Relaxed structures: I41/amd Sn(110) on Pm-3m TiRu(110)

4 cells of Sn(110) on 4 of TiRu(110), with [1-1-1] along [1-10]; the film is strained by +3.2% and −2.1% in the plane and −0.1% along its normal. The learned potential PET-MAD placed the film on the substrate, for up to three pairs of terminations. DFT then relaxed up to 6 Å on each side of the interface, with the rest of the substrate held and the rest of the film rigid, and the same atoms of each slab alone.

The interface (Ru24Sn24Ti24), relaxed in r2SCAN+rVV10:
72
Lattice="0 4.3326 0 -12.2544 0 0 0 0 38.4" pbc="T T F"
Ti -12.249 2.167 7.535
Ti -9.185 2.167 7.535
Ti -6.122 2.167 7.535
Ti -3.058 2.167 7.535
Ru -10.714 4.33 7.702
Ru -7.65 4.33 7.702
Ru -4.587 4.33 7.702
Ru -1.523 4.33 7.702
Ru -10.72 2.165 9.73
Ru -7.657 2.165 9.73
Ru -4.593 2.165 9.73
Ru -1.529 2.165 9.73
Ti -12.25 4.332 9.664
Ti -9.187 4.332 9.664
Ti -6.123 4.332 9.664
Ti -3.059 4.332 9.664
Ti -9.193 2.166 11.875
Ti -6.129 2.166 11.875
Ti -3.065 2.166 11.875
Ti -0.002 2.166 11.875
Ru -10.721 4.332 11.9
Ru -7.658 4.332 11.9
Ru -4.594 4.332 11.9
Ru -1.531 4.332 11.9
Ti -6.128 0 14.041
Ti -3.065 0.016 14.037
Ru -10.724 2.157 14.045
Ru -7.659 2.157 14.044
Ru -4.596 2.175 14.044
Ru -1.531 2.175 14.045
Ti -9.19 4.316 14.037
Ti 0 4.332 14.037
Ru -4.597 0.026 16.221
Ru -1.531 0.023 16.221
Ti -9.193 2.123 16.185
Ti -6.128 2.166 16.195
Ti -3.063 2.208 16.185
Ti -0.001 2.165 16.191
Ru -10.724 4.308 16.222
Ru -7.658 4.306 16.221
Ru -10.733 2.125 18.331
Ru -7.662 2.123 18.324
Ru -4.594 2.209 18.324
Ru -1.524 2.206 18.33
Ti -6.128 0.001 18.403
Ti -3.073 0.127 18.372
Ti -9.183 4.205 18.372
Ti -0.001 4.33 18.385
Sn -9.204 1.618 20.556
Sn -6.129 2.172 20.558
Sn -0.003 2.159 20.576
Sn -3.051 2.716 20.556
Sn -12.252 4.325 22.492
Sn -6.132 0.008 22.575
Sn -3.232 0.724 22.574
Sn -9.029 3.611 22.575
Sn -7.617 1.657 24.736
Sn -4.641 2.692 24.734
Sn -10.522 0.563 24.803
Sn -1.735 3.789 24.804
Sn -4.59 0.552 26.797
Sn -1.527 1.635 26.797
Sn -10.717 2.718 26.797
Sn -7.654 3.801 26.797
Sn -0.007 0.002 28.871
Sn -9.198 1.085 28.871
Sn -6.134 2.169 28.871
Sn -3.071 3.252 28.871
Sn -3.055 1.082 30.898
Sn -12.246 2.165 30.898
Sn -9.183 3.248 30.898
Sn -6.119 4.331 30.898

The strained slab of I41/amd Sn(110) alone (Sn24), relaxed in r2SCAN+rVV10:
24
Lattice="0 4.3326 0 -12.2544 0 0 0 0 24" pbc="T T F"
Sn -8.516 0.926 6.888
Sn -5.451 2.008 6.89
Sn -2.389 3.092 6.888
Sn -11.578 4.175 6.889
Sn -3.199 0.863 8.805
Sn -0.137 1.947 8.804
Sn -9.326 3.03 8.804
Sn -6.264 4.113 8.803
Sn -10.397 0.58 10.933
Sn -7.332 1.663 10.934
Sn -4.27 2.746 10.933
Sn -1.205 3.829 10.934
Sn -4.619 0.56 13.013
Sn -1.555 1.644 13.013
Sn -10.746 2.727 13.013
Sn -7.682 3.81 13.013
Sn -0.036 0.011 15.088
Sn -9.226 1.094 15.088
Sn -6.163 2.177 15.088
Sn -3.099 3.26 15.088
Sn -6.148 0.007 17.115
Sn -3.084 1.09 17.115
Sn -0.021 2.174 17.115
Sn -9.211 3.257 17.115
